Relaxed structures from a DFT study of an O vacancy near the interface of HfO2 on Si(001)

They can include metastable forms and reference structures, such as a clean host or a free molecule. Learned potentials proposed many of the starting structures, and made any amorphous part.

A periodic cell (H4Hf39O89Si104), relaxed in r2SCAN:
236
Lattice="10.8885 0 0 0 10.8885 0 -0.3885 -0.5417 31.6355" pbc="T T T"
O 1.308 9.317 0.154
O 1.181 4.121 0.267
Si 7.627 8.365 0.375
Si 0.156 10.466 0.396
Si 5.348 10.697 0.415
Si 2.405 3.057 0.529
Si 10.864 5.169 0.644
Si 7.433 3.157 0.733
Si 5.821 4.957 0.716
Si 2.378 8.196 0.684
Si 1.233 1.294 1.674
Si 9.314 9.46 1.684
Si 6.522 1.314 1.839
Si 9.294 4.006 1.917
Si 3.966 4.087 1.923
Si 6.684 6.776 1.892
Si 3.916 9.482 1.87
Si 1.131 6.722 1.97
Si 7.996 -0.047 3.108
Si 10.713 2.577 3.14
Si 2.538 -0.01 3.175
Si 5.265 8.1 3.225
Si 10.611 8.126 3.197
Si 5.201 2.632 3.281
Si 2.572 5.413 3.275
Si 8.036 5.445 3.293
Si 9.339 1.275 4.539
Si 1.175 3.986 4.534
Si 1.14 9.494 4.52
Si 6.649 9.487 4.53
Si 3.859 1.288 4.631
Si 6.611 4.034 4.575
Si 3.896 6.776 4.625
Si 9.366 6.777 4.655
Si 5.272 -0.074 5.925
Si 10.678 -0.07 5.927
Si 7.985 2.655 5.909
Si 10.737 5.367 5.933
Si 2.497 8.136 5.924
Si 2.504 2.661 5.961
Si 5.248 5.382 5.959
Si 7.967 8.135 5.951
Si 1.139 1.295 7.299
Si 6.621 1.296 7.297
Si 3.878 4.019 7.326
Si 9.346 4.016 7.273
Si 1.181 6.74 7.315
Si 6.611 6.76 7.298
Si 3.889 9.466 7.28
Si 9.331 9.47 7.324
Si 2.525 -0.064 8.629
Si 7.986 5.386 8.623
Si 7.965 -0.064 8.688
Si 5.251 2.645 8.672
Si 10.682 2.663 8.659
Si 2.528 5.382 8.702
Si 5.227 8.095 8.654
Si 10.686 8.091 8.674
Si 3.857 1.276 10.023
Si 9.332 1.316 10.034
Si 6.632 4.042 9.993
Si 9.324 6.714 10.033
Si 6.572 9.45 10.032
Si 1.19 9.46 10.005
Si 1.146 4.004 10.051
Si 3.907 6.737 10.056
Si 10.735 -0.045 11.349
Si 5.192 -0.089 11.4
Si 2.512 2.633 11.407
Si 7.977 2.706 11.376
Si 5.273 5.351 11.397
Si 10.679 5.364 11.424
Si 7.91 8.041 11.373
Si 2.534 8.105 11.393
Si 9.327 9.45 12.584
Si 6.527 1.382 12.655
Si 3.904 3.983 12.747
Si 1.21 6.711 12.745
Si 1.169 1.282 12.814
Si 9.322 4.02 12.83
Si 6.588 6.681 12.829
Si 3.858 9.431 12.828
Si 7.952 -0.007 13.804
Si 10.657 8.101 13.957
Si 2.6 5.337 14.127
Si 2.525 -0.065 14.222
Si 5.198 2.632 14.181
Si -0.147 2.691 14.191
Si 7.933 5.321 14.249
Si 5.185 8.011 14.19
Si 6.654 9.548 15.161
Si 9.204 1.28 15.283
Si 9.434 6.726 15.413
Si 1.097 9.372 15.421
Si 1.308 4.002 15.582
Si 3.87 1.29 15.659
Si 6.509 3.96 15.656
Si 3.87 6.625 15.688
Si 8.105 8.316 16.446
Si 10.318 10.579 16.526
Si 5.532 -0.031 16.739
Si 0.317 5.825 16.695
Si 1.947 7.58 16.668
Si 7.665 2.253 16.788
Si 2.697 2.778 17.167
Si 5.026 5.068 17.21
O 9.178 9.469 17.197
O 6.635 1.06 17.345
O 6.992 7.607 17.36
O 3.935 3.87 17.809
O 10.597 0.437 17.974
H 8.386 2.8 17.964
O 5.018 9.855 17.956
H 2.111 7.998 18.081
O -0.022 5.438 18.227
O 5.688 5.71 18.568
Hf 5.981 8.022 19.03
Hf 9.242 10.258 19.274
Hf 1.023 1.454 19.369
O 7.726 9.015 19.395
O 1.713 10.369 19.48
O 3.919 7.931 19.575
O 10.608 2.88 19.722
Hf 3.709 10.054 19.669
O 4.366 1.129 19.849
O 8.594 6.186 19.843
O 8.114 0.928 19.87
Hf 10.135 4.9 19.968
O 6.038 3.052 20.051
Hf 4.013 3.259 20.197
O 10.135 8.795 20.293
O 2.536 4.645 20.464
Hf 6.869 4.995 20.453
O 5.508 9.782 20.613
O 10.548 0.441 20.716
Hf 6.273 0.945 20.748
O 8.543 3.807 20.655
O 6.536 7.166 20.748
O 2.14 2.076 20.925
O 4.861 5.104 21.083
Hf 3.36 6.671 21.131
Hf 8.401 7.896 21.163
Hf 9.245 2.04 21.356
Hf 0.884 9.638 21.448
O 0.39 5.332 21.528
O 1.552 7.706 21.566
O 2.966 10.138 21.593
O 7.66 9.926 21.873
O 7.351 1.964 22.174
O 4.074 2.92 22.237
Hf 1.705 3.867 22.249
O 4.44 7.729 22.328
O 9.176 6.399 22.403
O -0.182 2.866 22.513
O 6.945 4.971 22.502
O 5.271 0.517 22.622
Hf 3.232 0.902 22.733
Hf 5.733 9.158 22.743
O 10.228 8.793 22.845
O 3.065 5.48 22.929
Hf 0.197 6.817 22.99
O 1.113 -0.186 23.226
Hf 5.049 4.567 23.226
O 7.451 8.004 23.241
O 9.272 0.803 23.367
O 2.062 2.305 23.623
Hf 8.655 9.797 23.709
O 0.893 5.086 24.047
Hf 7.875 6.051 24.011
Hf 0.24 1.53 24.062
Hf 6.811 1.53 24.082
O 1.673 7.771 24.337
O 6.024 3.287 24.406
O 6.702 10.397 24.414
O 3.339 -0.211 24.469
O 5.762 6.034 24.507
O 5.002 8.629 24.75
O 9.968 6.7 24.829
Hf 2.648 6.03 24.947
O 3.696 4.276 25.087
O 8.582 4.459 25.208
Hf 1.688 9.616 25.257
O 0.295 2.904 25.522
O 5.154 1.372 25.585
O 8.029 1.546 25.748
O 8.885 9.65 25.698
O 0.755 0.444 25.767
Hf 10.553 4.844 25.759
O 7.686 7.08 25.839
Hf 4.815 10.309 25.889
Hf 5.709 7.292 26.092
Hf 4.416 3.03 26.406
O 1.446 5.7 26.546
O 3.695 6.87 26.485
Hf 9.444 7.806 26.566
O 0.378 8.758 26.713
Hf 7.833 3.316 26.835
O 3.08 9.533 26.769
O 5.975 4.216 26.897
O 6.258 9.23 27.047
Hf 8.042 -0.112 27.309
Hf 0.512 1.86 27.344
O 2.543 2.722 27.336
O 9.812 3.414 27.342
O 9.927 6.026 27.505
O 4.53 0.345 27.937
O 9.853 0.53 27.853
O 7.124 1.719 28.007
Hf 2.386 6.701 28.126
O 6.153 6.755 28.105
O 8.933 8.932 28.209
O 1.465 0.254 28.537
O 7.864 4.343 28.735
O 3.717 5.306 28.668
Hf -0.04 9.755 28.686
O 4.768 2.97 28.763
Hf 3.15 9.965 28.804
Hf 5.897 4.912 28.883
Hf 10.128 4.653 29.012
O 1.665 8.497 28.991
O 0.565 3.004 29.078
O 6.963 -0.428 29.194
Hf 2.541 3.642 29.154
O 1.242 5.395 29.181
O 4.38 8.437 29.204
Hf 6.369 8.497 29.178
Hf 5.673 1.186 29.278
O 7.481 7.348 30.48
O 10.231 10.258 30.513
O 4.43 -0.042 30.627
O 2.789 2.435 30.733
O 5.373 4.858 30.795
H 7.249 2.277 30.884
O 9.787 5.119 30.907
H 2.643 6.977 31.164
O 6.075 9.004 31.562

A periodic cell (H4Hf39O89Si104), relaxed in HSE06:
236
Lattice="10.8885 0 0 0 10.8885 0 -0.3885 -0.5417 31.6355" pbc="T T T"
O 1.309 9.323 0.184
O 1.171 4.114 0.302
Si 7.623 8.379 0.394
Si 0.16 10.472 0.406
Si 5.352 10.707 0.434
Si 2.402 3.062 0.549
Si 5.824 4.96 0.735
Si 10.863 5.171 0.658
Si 2.376 8.205 0.716
Si 7.43 3.165 0.773
Si 1.231 1.299 1.691
Si 9.315 9.47 1.697
Si 6.518 1.319 1.867
Si 9.293 4.017 1.938
Si 3.965 4.091 1.938
Si 6.681 6.785 1.905
Si 3.916 9.493 1.89
Si 1.125 6.724 1.988
Si 7.997 -0.043 3.124
Si 2.534 -0.003 3.191
Si 10.712 2.583 3.153
Si 5.262 8.106 3.239
Si 10.605 8.132 3.208
Si 5.194 2.638 3.297
Si 2.57 5.418 3.288
Si 8.031 5.454 3.305
Si 9.337 1.282 4.55
Si 1.173 3.989 4.544
Si 1.136 9.498 4.528
Si 6.648 9.491 4.54
Si 3.853 1.294 4.646
Si 6.607 4.041 4.582
Si 3.893 6.782 4.636
Si 9.361 6.784 4.667
Si 5.268 -0.071 5.93
Si 10.674 -0.067 5.933
Si 7.98 2.659 5.913
Si 10.734 5.371 5.937
Si 2.492 8.139 5.929
Si 2.498 2.666 5.971
Si 5.243 5.385 5.964
Si 7.962 8.14 5.96
Si 1.133 1.297 7.303
Si 6.617 1.299 7.299
Si 3.874 4.023 7.33
Si 9.341 4.02 7.274
Si 1.177 6.742 7.317
Si 6.606 6.762 7.302
Si 3.884 9.468 7.281
Si 9.327 9.475 7.328
Si 2.52 -0.063 8.627
Si 7.982 5.388 8.621
Si 7.959 -0.06 8.688
Si 5.246 2.646 8.671
Si 10.675 2.665 8.657
Si 2.523 5.385 8.701
Si 5.221 8.097 8.652
Si 10.681 8.093 8.673
Si 3.853 1.276 10.017
Si 9.326 1.318 10.03
Si 1.14 4.005 10.045
Si 6.627 4.043 9.988
Si 9.319 6.714 10.028
Si 1.185 9.46 10
Si 6.566 9.451 10.027
Si 3.902 6.739 10.052
Si 10.728 -0.045 11.341
Si 5.185 -0.089 11.392
Si 2.505 2.631 11.395
Si 7.972 2.707 11.369
Si 5.266 5.351 11.387
Si 10.673 5.364 11.416
Si 7.903 8.04 11.361
Si 2.527 8.106 11.386
Si 6.521 1.383 12.643
Si 9.319 9.448 12.569
Si 3.895 3.98 12.729
Si 1.204 6.71 12.734
Si 1.163 1.281 12.801
Si 9.316 4.02 12.82
Si 6.582 6.681 12.815
Si 3.851 9.431 12.818
Si 7.943 -0.011 13.787
Si 10.647 8.1 13.94
Si 2.592 5.333 14.107
Si 2.517 -0.066 14.208
Si 5.19 2.633 14.161
Si -0.151 2.689 14.174
Si 7.926 5.322 14.232
Si 5.178 8.007 14.173
Si 6.645 9.545 15.145
Si 9.201 1.274 15.26
Si 9.427 6.728 15.396
Si 1.087 9.367 15.4
Si 3.865 1.292 15.637
Si 1.304 4 15.562
Si 6.5 3.961 15.631
Si 3.865 6.615 15.661
Si 8.1 8.32 16.431
Si 10.31 10.574 16.513
Si 1.941 7.567 16.634
Si 5.523 -0.03 16.719
Si 7.657 2.251 16.748
Si 0.308 5.82 16.673
Si 2.698 2.782 17.142
Si 5.022 5.066 17.192
O 9.169 9.472 17.184
O 6.628 1.063 17.304
O 6.988 7.626 17.352
O 3.93 3.872 17.784
H 8.376 2.793 17.926
O 5.013 9.873 17.948
O 10.595 0.427 17.96
H 2.123 7.985 18.043
O -0.041 5.434 18.201
O 5.683 5.706 18.546
Hf 5.984 8.03 19.025
Hf 9.24 10.259 19.266
Hf 1.021 1.453 19.358
O 7.732 9.009 19.398
O 1.719 10.379 19.472
O 3.924 7.946 19.571
O 10.605 2.877 19.713
Hf 3.715 10.066 19.67
O 8.111 0.921 19.878
O 4.367 1.139 19.86
O 8.6 6.181 19.853
Hf 10.138 4.895 19.952
O 6.034 3.055 20.072
Hf 4.011 3.27 20.199
O 10.132 8.804 20.292
O 2.542 4.662 20.466
Hf 6.872 4.996 20.461
O 8.548 3.806 20.647
O 5.513 9.794 20.61
O 10.551 0.443 20.7
O 6.54 7.16 20.733
Hf 6.27 0.955 20.757
O 2.139 2.096 20.903
O 4.863 5.11 21.083
Hf 3.364 6.68 21.129
Hf 8.401 7.894 21.16
Hf 9.248 2.04 21.349
Hf 0.88 9.639 21.442
O 0.384 5.33 21.52
O 1.549 7.709 21.563
O 2.957 10.149 21.584
O 7.66 9.914 21.878
O 7.362 1.956 22.186
O 4.057 2.935 22.233
Hf 1.705 3.872 22.243
O 4.445 7.738 22.322
O 9.175 6.405 22.411
O -0.179 2.862 22.506
O 6.943 4.968 22.508
O 5.267 0.525 22.624
Hf 3.226 0.902 22.731
Hf 5.738 9.161 22.745
O 10.232 8.793 22.84
O 3.066 5.495 22.925
Hf 0.195 6.819 22.985
O 1.121 -0.182 23.222
Hf 5.042 4.578 23.224
O 7.451 8.001 23.24
O 9.29 0.793 23.364
O 2.059 2.306 23.61
Hf 8.655 9.796 23.706
O 0.897 5.093 24.045
Hf 7.878 6.05 24.016
Hf 0.242 1.532 24.056
Hf 6.798 1.53 24.092
O 1.666 7.776 24.336
O 5.977 3.275 24.41
O 6.707 10.399 24.401
O 3.346 -0.212 24.466
O 5.775 6.03 24.513
O 9.969 6.693 24.831
O 5.016 8.627 24.755
Hf 2.642 6.04 24.943
O 3.693 4.294 25.078
O 8.585 4.455 25.22
Hf 1.691 9.623 25.252
O 0.294 2.903 25.521
O 5.16 1.36 25.604
O 8.88 9.643 25.697
O 0.766 0.451 25.759
O 8.018 1.547 25.751
Hf 10.556 4.843 25.76
O 7.693 7.078 25.841
Hf 4.816 10.3 25.893
Hf 5.719 7.287 26.099
Hf 4.428 3.041 26.381
O 1.451 5.706 26.545
O 3.698 6.87 26.482
Hf 9.454 7.805 26.563
O 0.376 8.771 26.707
O 3.081 9.539 26.765
Hf 7.851 3.31 26.858
O 5.988 4.198 26.909
O 6.257 9.216 27.05
Hf 8.057 -0.119 27.315
Hf 0.53 1.859 27.339
O 2.563 2.721 27.331
O 9.832 3.421 27.347
O 9.94 6.026 27.507
O 9.869 0.529 27.849
O 4.547 0.323 27.948
O 7.151 1.708 28.026
Hf 2.399 6.69 28.124
O 6.155 6.745 28.115
O 8.952 8.936 28.204
O 1.476 0.249 28.535
O 7.873 4.337 28.739
O 3.732 5.293 28.665
Hf -0.03 9.756 28.685
O 4.781 2.955 28.775
Hf 3.155 9.958 28.799
Hf 5.902 4.896 28.895
Hf 10.152 4.654 29.016
O 1.672 8.489 28.977
O 0.585 3.003 29.069
O 6.973 -0.443 29.19
Hf 2.56 3.631 29.156
O 1.263 5.385 29.182
O 4.38 8.435 29.212
Hf 6.364 8.49 29.182
Hf 5.688 1.171 29.279
O 7.473 7.365 30.501
O 10.252 10.255 30.519
O 4.45 -0.036 30.642
O 2.78 2.447 30.755
O 5.386 4.839 30.809
H 7.253 2.28 30.928
O 9.806 5.111 30.911
H 2.641 6.988 31.196
O 6.075 9.014 31.592

A periodic cell (H8Hf78O179Si208), relaxed in HSE06:
473
Lattice="10.8885 10.8885 0 -10.8885 10.8885 0 -0.3885 -0.5417 31.6355" pbc="T T T"
O 1.33 9.346 0.182
O 1.326 20.232 0.182
O 1.179 4.13 0.304
O 1.181 15.02 0.309
Si -3.256 8.39 0.397
Si 7.639 8.393 0.4
Si 0.166 10.48 0.406
Si -5.525 10.719 0.441
Si 5.371 10.723 0.444
Si 0.167 21.371 0.405
Si 2.403 3.071 0.553
Si 2.405 13.96 0.556
Si -0.023 5.183 0.658
Si 2.392 8.22 0.71
Si -5.058 15.86 0.737
Si 5.831 15.858 0.735
Si -0.021 16.072 0.665
Si 2.389 19.108 0.712
Si -3.45 14.07 0.77
Si 7.439 14.069 0.772
Si 1.236 1.31 1.688
Si -1.563 9.482 1.698
Si 9.329 9.484 1.701
Si 1.235 12.198 1.687
Si -1.587 4.03 1.941
Si 3.97 4.1 1.935
Si -4.197 6.795 1.903
Si 6.694 6.797 1.902
Si -6.962 9.505 1.89
Si 3.929 9.506 1.887
Si -4.359 12.224 1.865
Si 6.532 12.225 1.873
Si -1.587 14.917 1.941
Si 3.972 14.988 1.938
Si 1.135 6.741 1.977
Si 1.136 17.63 1.983
Si -2.878 10.864 3.124
Si 8.013 10.864 3.128
Si -0.164 2.599 3.155
Si -5.612 8.12 3.239
Si -0.268 8.149 3.209
Si 5.278 8.121 3.238
Si -8.344 10.901 3.19
Si 2.546 10.901 3.189
Si -0.164 13.487 3.155
Si -0.267 19.039 3.211
Si 2.582 5.436 3.281
Si -2.847 5.47 3.308
Si -5.68 13.544 3.297
Si 5.209 13.545 3.303
Si 2.583 16.323 3.285
Si -2.846 16.359 3.305
Si 1.188 4.008 4.536
Si -4.227 9.508 4.535
Si 1.15 9.517 4.524
Si 6.662 9.508 4.536
Si -1.537 12.186 4.549
Si 1.187 14.895 4.54
Si 1.15 20.406 4.527
Si 3.906 6.8 4.629
Si -7.022 12.201 4.64
Si 3.865 12.2 4.644
Si 9.353 12.187 4.551
Si -4.267 14.948 4.579
Si 6.621 14.948 4.585
Si 3.906 17.687 4.634
Si -1.514 6.802 4.665
Si -1.514 17.69 4.664
Si -0.138 5.389 5.933
Si 2.508 8.16 5.925
Si -5.605 10.837 5.925
Si -0.197 10.841 5.932
Si 5.283 10.834 5.927
Si 10.691 10.841 5.935
Si -2.893 13.569 5.911
Si 7.996 13.568 5.914
Si -0.14 16.277 5.934
Si 2.507 19.049 5.928
Si 2.514 2.688 5.965
Si 5.26 5.407 5.959
Si -2.912 8.162 5.958
Si 7.975 8.16 5.957
Si 2.511 13.575 5.97
Si 5.259 16.294 5.965
Si 1.152 1.32 7.295
Si -1.529 4.04 7.269
Si 3.892 4.046 7.318
Si -4.267 6.785 7.297
Si 1.195 6.762 7.308
Si 6.621 6.783 7.296
Si -6.988 9.491 7.276
Si -1.546 9.496 7.322
Si 3.901 9.487 7.278
Si 9.34 9.493 7.323
Si -4.257 12.21 7.29
Si 1.148 12.206 7.3
Si 6.632 12.206 7.292
Si -1.532 14.929 7.271
Si 3.889 14.932 7.325
Si 1.191 17.651 7.31
Si -2.886 5.413 8.615
Si -5.648 8.124 8.649
Si 2.537 10.847 8.624
Si -8.351 10.851 8.623
Si -2.891 16.299 8.618
Si -0.192 2.687 8.652
Si 2.544 5.407 8.692
Si -0.187 8.116 8.665
Si 5.238 8.117 8.651
Si 7.975 10.848 8.683
Si -2.912 10.855 8.68
Si -5.626 13.562 8.661
Si -0.198 13.576 8.656
Si 5.264 13.556 8.665
Si 2.539 16.297 8.697
Si -0.193 19.002 8.668
Si -1.54 1.336 10.017
Si 1.165 4.029 10.033
Si -4.241 4.066 9.974
Si -1.546 6.741 10.018
Si -6.971 6.767 10.04
Si 3.919 6.758 10.047
Si -9.691 9.487 9.987
Si -4.302 9.482 10.018
Si 1.202 9.482 9.993
Si 6.584 9.473 10.022
Si -7.016 12.196 10.005
Si -1.55 12.231 10.025
Si 3.872 12.188 10.01
Si 1.157 14.918 10.039
Si -4.249 14.956 9.98
Si -1.553 17.626 10.023
Si -0.148 -0.027 11.339
Si -2.886 2.733 11.348
Si -2.956 8.077 11.349
Si -0.146 10.866 11.332
Si 2.523 2.654 11.391
Si -5.598 5.382 11.37
Si -0.183 5.394 11.402
Si 5.281 5.37 11.39
Si -8.345 8.14 11.37
Si 2.544 8.126 11.379
Si 7.92 8.062 11.361
Si -5.679 10.839 11.38
Si 5.204 10.823 11.387
Si 2.527 13.546 11.389
Si -2.905 13.623 11.363
Si -0.197 16.277 11.413
Si -1.547 9.478 12.575
Si 9.334 9.466 12.574
Si -4.347 12.301 12.643
Si 6.56 12.294 12.614
Si 3.911 3.999 12.728
Si 1.226 6.736 12.733
Si 3.923 14.901 12.708
Si 1.223 17.635 12.715
Si 1.177 1.303 12.793
Si -1.534 4.043 12.79
Si -4.277 6.716 12.789
Si 6.6 6.703 12.815
Si 3.868 9.449 12.807
Si -7.023 9.478 12.789
Si 1.179 12.194 12.786
Si -1.561 14.933 12.811
Si -2.915 10.918 13.793
Si 7.955 10.896 13.79
Si -0.211 8.135 13.943
Si -0.225 19.005 13.943
Si 2.605 5.35 14.11
Si -5.678 8.072 14.125
Si 5.258 13.57 14.118
Si 2.633 16.28 14.08
Si -0.139 2.71 14.169
Si -2.906 5.363 14.188
Si 5.19 8.028 14.174
Si -8.36 10.847 14.202
Si 2.528 10.841 14.188
Si -5.686 13.541 14.163
Si -0.143 13.596 14.161
Si -2.946 16.229 14.238
Si -4.226 9.587 15.135
Si 6.654 9.56 15.148
Si -1.674 1.297 15.259
Si -1.662 12.193 15.287
Si -1.438 6.761 15.386
Si -9.79 9.393 15.396
Si 1.106 9.401 15.418
Si -1.446 17.632 15.403
Si 3.953 12.181 15.544
Si 1.296 14.965 15.499
Si -4.307 4.017 15.58
Si 1.31 4.02 15.561
Si -6.975 6.706 15.609
Si -7.016 12.2 15.631
Si -4.376 14.869 15.63
Si 3.878 6.633 15.661
Si -2.784 8.346 16.418
Si 8.102 8.33 16.434
Si -0.572 10.589 16.55
Si 10.313 10.588 16.513
Si 1.955 7.587 16.638
Si 1.974 18.49 16.625
Si 0.311 5.837 16.68
Si -5.363 10.872 16.722
Si 5.545 10.869 16.733
Si 7.673 13.169 16.744
Si 0.326 16.741 16.693
Si -3.229 13.158 16.763
Si 2.908 13.846 16.87
Si 2.701 2.796 17.14
Si 5.133 16.086 17.088
Si 5.027 5.075 17.194
O -1.72 9.482 17.193
O 9.17 9.485 17.181
O -3.905 7.649 17.322
O -4.261 11.97 17.307
O 6.63 11.992 17.295
O 6.989 7.638 17.354
O 4.025 14.898 17.547
O 3.935 3.882 17.779
H -2.508 2.82 17.929
O -5.88 9.879 17.942
H -2.525 13.705 17.948
O -0.294 0.433 17.962
H 2.146 8.005 18.045
O 5.004 9.905 17.961
O -0.296 11.298 18.012
H 2.176 18.916 18.028
O -0.058 5.441 18.201
O -0.016 16.304 18.207
O 2.345 13.199 18.259
O 5.691 5.71 18.547
O -5.171 5.758 18.513
Hf -4.911 8.011 19.014
Hf 5.983 8.02 19.037
Hf -1.661 10.235 19.303
Hf 9.239 10.255 19.265
Hf 1.015 1.447 19.364
O -3.168 8.983 19.401
O 7.731 9.004 19.405
Hf 1 12.292 19.448
O 1.684 10.308 19.538
O -9.176 10.372 19.473
O -6.975 7.932 19.571
O 3.92 7.917 19.573
O -0.294 2.87 19.713
Hf 3.689 10.023 19.706
Hf -7.18 10.052 19.669
O -2.324 6.157 19.85
O -0.302 13.736 19.778
Hf -0.779 4.882 19.946
O -2.793 11.797 19.886
O 8.1 11.795 19.878
O -6.534 12.018 19.86
O 4.344 11.97 19.943
O -2.274 17.059 19.86
Hf -0.744 15.76 19.963
O -4.86 13.934 20.066
O 5.977 13.916 20.054
Hf -6.882 14.147 20.206
Hf 3.945 14.076 20.212
O -0.777 8.76 20.315
O -0.76 19.686 20.287
Hf -4.058 4.969 20.445
O 2.534 4.649 20.469
O 2.492 15.468 20.484
Hf -4.016 15.872 20.469
O -2.373 3.783 20.631
O 5.502 9.747 20.618
O -5.386 9.784 20.61
O -0.345 0.436 20.7
O -4.378 7.143 20.732
O 6.547 7.14 20.731
O -2.348 14.688 20.665
O -0.392 11.278 20.77
Hf -4.632 11.837 20.759
Hf 6.26 11.797 20.778
O 2.13 2.088 20.909
O 4.858 5.091 21.084
Hf 3.354 6.651 21.136
O 2.099 12.88 21.052
O 4.82 15.974 21.054
Hf 3.353 17.546 21.131
Hf -2.514 7.861 21.165
Hf -2.484 18.772 21.163
Hf -1.66 2.028 21.347
Hf -10.017 9.624 21.443
Hf -1.657 12.913 21.376
O 0.358 5.305 21.515
Hf 0.866 9.601 21.473
O 0.367 16.197 21.544
O 1.537 7.67 21.578
O -7.942 10.138 21.585
O 2.958 10.092 21.628
O 1.532 18.581 21.562
O -3.237 9.891 21.881
O 7.628 9.919 21.888
Hf 1.684 3.856 22.24
O -3.55 12.837 22.191
O 7.342 12.832 22.186
O -6.827 13.799 22.235
O 4.036 13.806 22.242
O -6.467 7.724 22.316
O 4.448 7.695 22.33
Hf 1.681 14.725 22.285
O -1.733 6.378 22.414
O -1.728 17.282 22.421
O -0.197 2.846 22.506
O -3.977 4.96 22.492
O -3.956 15.846 22.515
O -5.631 11.39 22.627
O 5.252 11.39 22.642
O -0.202 13.732 22.553
Hf -5.165 9.147 22.742
Hf -7.668 11.777 22.733
Hf 3.2 11.776 22.738
Hf 5.716 9.137 22.76
O -0.683 19.665 22.828
O 3.054 5.464 22.928
O -0.669 8.765 22.867
O 3.051 16.369 22.929
Hf 0.175 6.791 22.992
Hf 0.181 17.692 22.993
O -3.459 7.979 23.241
O 7.439 7.992 23.241
O -9.784 10.682 23.228
Hf -5.852 15.445 23.232
Hf 5.021 15.453 23.218
O 1.103 10.678 23.253
O -1.635 11.67 23.399
O 9.277 11.666 23.361
O 2.044 2.29 23.606
Hf -2.247 9.773 23.712
Hf 8.636 9.785 23.708
O 2.053 13.171 23.676
O 0.88 5.072 24.044
Hf -3.034 6.029 24.016
Hf -3.024 16.927 24.024
Hf 0.228 1.514 24.055
Hf -4.089 12.4 24.1
Hf 0.228 12.394 24.088
Hf 6.774 12.404 24.092
O 0.885 15.965 24.061
O 1.654 7.752 24.345
O 1.65 18.652 24.339
O -4.196 10.379 24.406
O 6.692 10.384 24.421
O -4.905 14.148 24.414
O 5.963 14.154 24.402
O -5.134 6.015 24.511
O 5.762 6.014 24.522
O -7.556 10.666 24.47
O 3.327 10.651 24.487
O -0.938 6.671 24.835
O -5.891 8.611 24.752
O 5 8.609 24.763
O -0.932 17.568 24.838
Hf 2.63 6.016 24.943
Hf 2.63 16.917 24.949
O 3.686 4.27 25.082
O 3.679 15.172 25.083
O -2.323 4.436 25.214
O -2.316 15.334 25.23
Hf -9.209 9.611 25.254
Hf 1.679 9.603 25.259
O 0.277 2.885 25.518
O 0.271 13.772 25.545
O -5.736 12.236 25.603
O 5.14 12.241 25.603
O -2.02 9.628 25.705
O 8.877 9.632 25.697
O 8.003 12.424 25.746
Hf -0.352 4.825 25.759
O -3.213 7.059 25.84
O -10.136 11.325 25.76
O 0.753 11.315 25.788
O -2.882 12.42 25.77
Hf -0.347 15.717 25.772
O -3.21 17.958 25.847
Hf -6.08 10.288 25.89
Hf 4.803 10.29 25.898
Hf -5.186 7.275 26.099
Hf 5.702 7.273 26.107
Hf -6.474 13.91 26.391
Hf 4.406 13.917 26.387
O 1.433 5.678 26.541
O 3.68 6.848 26.485
O -7.205 6.86 26.488
Hf -1.452 7.789 26.567
O 1.438 16.583 26.551
Hf -1.447 18.683 26.566
O 0.364 8.741 26.721
O 0.366 19.645 26.713
O -7.815 9.525 26.767
O 3.074 9.512 26.779
Hf -3.058 3.298 26.853
O -4.919 4.189 26.905
Hf -3.055 14.192 26.866
O -4.918 15.079 26.912
O -4.644 9.204 27.049
O 6.248 9.207 27.054
Hf 0.514 1.846 27.339
O 2.545 2.709 27.334
O -1.076 3.405 27.344
Hf -2.843 10.765 27.321
Hf 8.042 10.764 27.309
O 2.545 13.601 27.343
Hf 0.515 12.733 27.36
O -1.076 14.298 27.365
O -0.966 6.008 27.508
O -0.961 16.904 27.514
O -1.033 0.516 27.848
O -6.355 11.209 27.946
O 4.53 11.207 27.949
O -1.033 11.401 27.864
O -3.748 12.595 28.037
O 7.136 12.59 28.017
O -4.748 6.737 28.117
Hf 2.364 6.67 28.116
O 6.136 6.741 28.124
Hf 2.377 17.568 28.126
O -1.954 8.919 28.21
O 8.936 8.925 28.207
O -9.425 11.126 28.535
O 1.463 11.121 28.552
O -3.031 4.327 28.737
O 3.706 5.287 28.674
Hf -0.041 9.738 28.691
O -3.036 15.225 28.745
O 3.714 16.177 28.674
Hf -0.043 20.636 28.687
Hf -7.743 9.948 28.793
Hf 3.147 9.941 28.798
O -6.125 13.838 28.777
O 4.768 13.84 28.777
Hf -5.004 4.888 28.892
Hf -5.008 15.78 28.896
Hf -0.763 4.636 29.017
O -9.224 8.479 28.979
O 1.668 8.469 28.982
Hf -0.755 15.535 29.026
O 0.564 2.988 29.072
O 0.57 13.884 29.086
Hf 2.537 3.622 29.157
O 1.237 5.37 29.181
O -6.504 8.446 29.231
Hf -4.522 8.484 29.182
Hf 6.377 8.49 29.185
O -3.927 10.441 29.187
O 6.969 10.447 29.187
Hf 2.543 14.516 29.163
O 1.245 16.266 29.188
O 4.399 8.459 29.252
Hf -5.216 12.055 29.281
Hf 5.673 12.054 29.277
O -3.408 7.372 30.506
O 7.489 7.377 30.509
O -0.649 10.246 30.522
O 10.245 10.254 30.52
O -6.432 10.867 30.655
O 4.469 10.879 30.662
O -5.501 4.849 30.81
O -8.112 13.334 30.757
O 2.781 13.339 30.762
O -5.507 15.74 30.812
O -1.093 5.107 30.912
H -3.628 13.19 30.925
H 7.263 13.187 30.929
O -1.09 16.003 30.92
H 2.655 7.002 31.191
H 2.653 17.892 31.191
O -4.803 9.025 31.602
O 6.097 9.033 31.608
